Relaxed surfaces of MnInPd2 (Fm-3m)

Miller indices refer to the conventional cell with roughly a = 6.4 Å. A slab's termination, or an adsorbate's site, needn't be the most stable one. Unless it was free, the lattice is the bulk crystal's, which may come from another functional.

A (110) slab (4 In, 4 Mn and 8 Pd atoms, net moment 18 μB), relaxed in RPBE:
16
Lattice="4.5849 0 0 0 6.484 0 0 0 21.2173" pbc="T T F"
In 0 3.242 6.962
Mn 0 0 7.24
Pd 2.292 1.665 7.303
Pd 2.292 4.819 7.303
Pd 0 1.656 9.438
Pd 0 4.828 9.438
In 2.292 0 9.483
Mn 2.292 3.242 9.483
Mn 0 0 11.734
In 0 3.242 11.734
Pd 2.292 1.586 11.779
Pd 2.292 4.898 11.779
Pd 0 1.577 13.914
Pd 0 4.907 13.914
Mn 2.292 3.242 13.978
In 2.292 0 14.255

A (110) slab with H added as an adsorbate (1 H, 8 In, 8 Mn and 16 Pd atoms, net moment 35.9 μB), relaxed in RPBE with the first 16 atoms held:
33
Lattice="4.5849 6.484 0 -4.5849 6.484 0 0 0 21.2173" pbc="T T F"
In 0 3.242 5.712
In 0 9.726 5.712
Mn 0 0 5.99
Mn 0 6.484 5.99
Pd -2.292 4.819 6.053
Pd 2.292 4.819 6.053
Pd -2.292 8.149 6.053
Pd 2.292 8.149 6.053
Pd 0 1.656 8.188
Mn -2.292 3.242 8.233
Mn 2.292 3.242 8.233
Pd 0 4.828 8.188
In -2.292 6.484 8.233
In 2.292 6.484 8.233
Pd 0 8.14 8.188
Pd 0 11.312 8.188
Mn 0 0.005 10.492
In 0 3.242 10.466
Pd -2.287 4.888 10.52
Pd 2.287 4.888 10.52
Mn 0 6.478 10.492
Pd -2.298 8.08 10.52
Pd 2.298 8.08 10.52
In 0 9.726 10.5
Pd 0 1.645 12.72
Pd 0 4.839 12.721
Pd 0 8.045 12.663
Pd 0 11.407 12.663
Mn -2.276 9.726 12.757
Mn 2.276 9.726 12.757
In -2.292 6.484 12.966
In 2.292 6.484 12.966
H 0 3.242 13.59

A (110) slab with H added as an adsorbate (1 H, 8 In, 8 Mn and 16 Pd atoms, net moment 35.9 μB), relaxed in RPBE with the first 16 atoms held:
33
Lattice="4.5849 6.484 0 -4.5849 6.484 0 0 0 21.2173" pbc="T T F"
In 0 3.242 5.712
In 0 9.726 5.712
Mn 0 0 5.99
Mn 0 6.484 5.99
Pd -2.292 4.819 6.053
Pd 2.292 4.819 6.053
Pd -2.292 8.149 6.053
Pd 2.292 8.149 6.053
Pd 0 1.656 8.188
Mn -2.292 3.242 8.233
Mn 2.292 3.242 8.233
Pd 0 4.828 8.188
In -2.292 6.484 8.233
In 2.292 6.484 8.233
Pd 0 8.14 8.188
Pd 0 11.312 8.188
In -0.05 3.242 10.5
Pd -2.342 4.886 10.512
Pd 2.248 4.89 10.525
Mn -0.045 6.5 10.497
Mn 4.539 6.467 10.497
Pd -2.337 8.077 10.525
Pd 2.243 8.082 10.512
In -0.049 9.726 10.464
Pd -0.081 1.549 12.658
Mn 2.164 3.242 12.746
Pd -0.081 4.934 12.659
Pd -0.097 8.151 12.729
Pd -0.096 11.3 12.73
Mn 2.246 9.726 12.756
In -2.378 6.478 12.97
In 2.207 6.489 12.97
H 0.382 9.725 13.574

A (110) slab with CO added as an adsorbate (1 C, 8 In, 8 Mn, 1 O and 16 Pd atoms, net moment 35.2 μB), relaxed in RPBE with the first 16 atoms held:
34
Lattice="4.5849 6.484 0 -4.5849 6.484 0 0 0 21.2173" pbc="T T F"
In 0 3.242 5.712
In 0 9.726 5.712
Mn 0 0 5.99
Mn 0 6.484 5.99
Pd -2.292 4.819 6.053
Pd 2.292 4.819 6.053
Pd -2.292 8.149 6.053
Pd 2.292 8.149 6.053
Pd 0 1.656 8.188
Mn -2.292 3.242 8.233
Mn 2.292 3.242 8.233
Pd 0 4.828 8.188
In -2.292 6.484 8.233
In 2.292 6.484 8.233
Pd 0 8.14 8.188
Pd 0 11.312 8.188
Mn 0.017 0.032 10.501
In 0.028 3.242 10.478
Pd -2.275 4.881 10.521
Pd 2.315 4.896 10.507
Mn 0.017 6.452 10.501
Pd -2.269 8.071 10.507
Pd 2.31 8.088 10.521
In -0.004 9.726 10.505
Pd -0.007 8.02 12.653
Mn 2.211 9.726 12.723
Pd -0.007 11.433 12.653
Pd -0.008 1.698 12.77
Pd -0.008 4.784 12.772
Mn -2.277 9.726 12.764
In 2.291 6.492 12.95
In -2.293 6.476 12.951
C 0.906 3.243 14.22
O 0.618 3.243 15.369

A (110) slab (8 In, 8 Mn and 16 Pd atoms, net moment 36.1 μB), relaxed in RPBE with the first 16 atoms held:
32
Lattice="4.5849 6.484 0 -4.5849 6.484 0 0 0 21.2173" pbc="T T F"
In 0 3.242 5.712
In 0 9.726 5.712
Mn 0 0 5.99
Mn 0 6.484 5.99
Pd -2.292 4.819 6.053
Pd 2.292 4.819 6.053
Pd -2.292 8.149 6.053
Pd 2.292 8.149 6.053
Pd 0 1.656 8.188
Mn -2.292 3.242 8.233
Mn 2.292 3.242 8.233
Pd 0 4.828 8.188
In -2.292 6.484 8.233
In 2.292 6.484 8.233
Pd 0 8.14 8.188
Pd 0 11.312 8.188
In 0.004 3.242 10.488
Pd -2.291 4.902 10.532
Pd 2.297 4.902 10.53
Mn -4.582 6.486 10.484
Mn 0.003 6.482 10.485
Pd -2.288 8.066 10.531
Pd 2.294 8.066 10.532
In 0.004 9.726 10.487
Pd 0 1.578 12.666
Mn -2.292 3.242 12.73
Mn 2.291 3.242 12.729
Pd 0 4.904 12.667
Pd 0 8.059 12.667
Pd 0 11.393 12.667
In -2.293 6.485 13.018
In 2.291 6.483 13.017
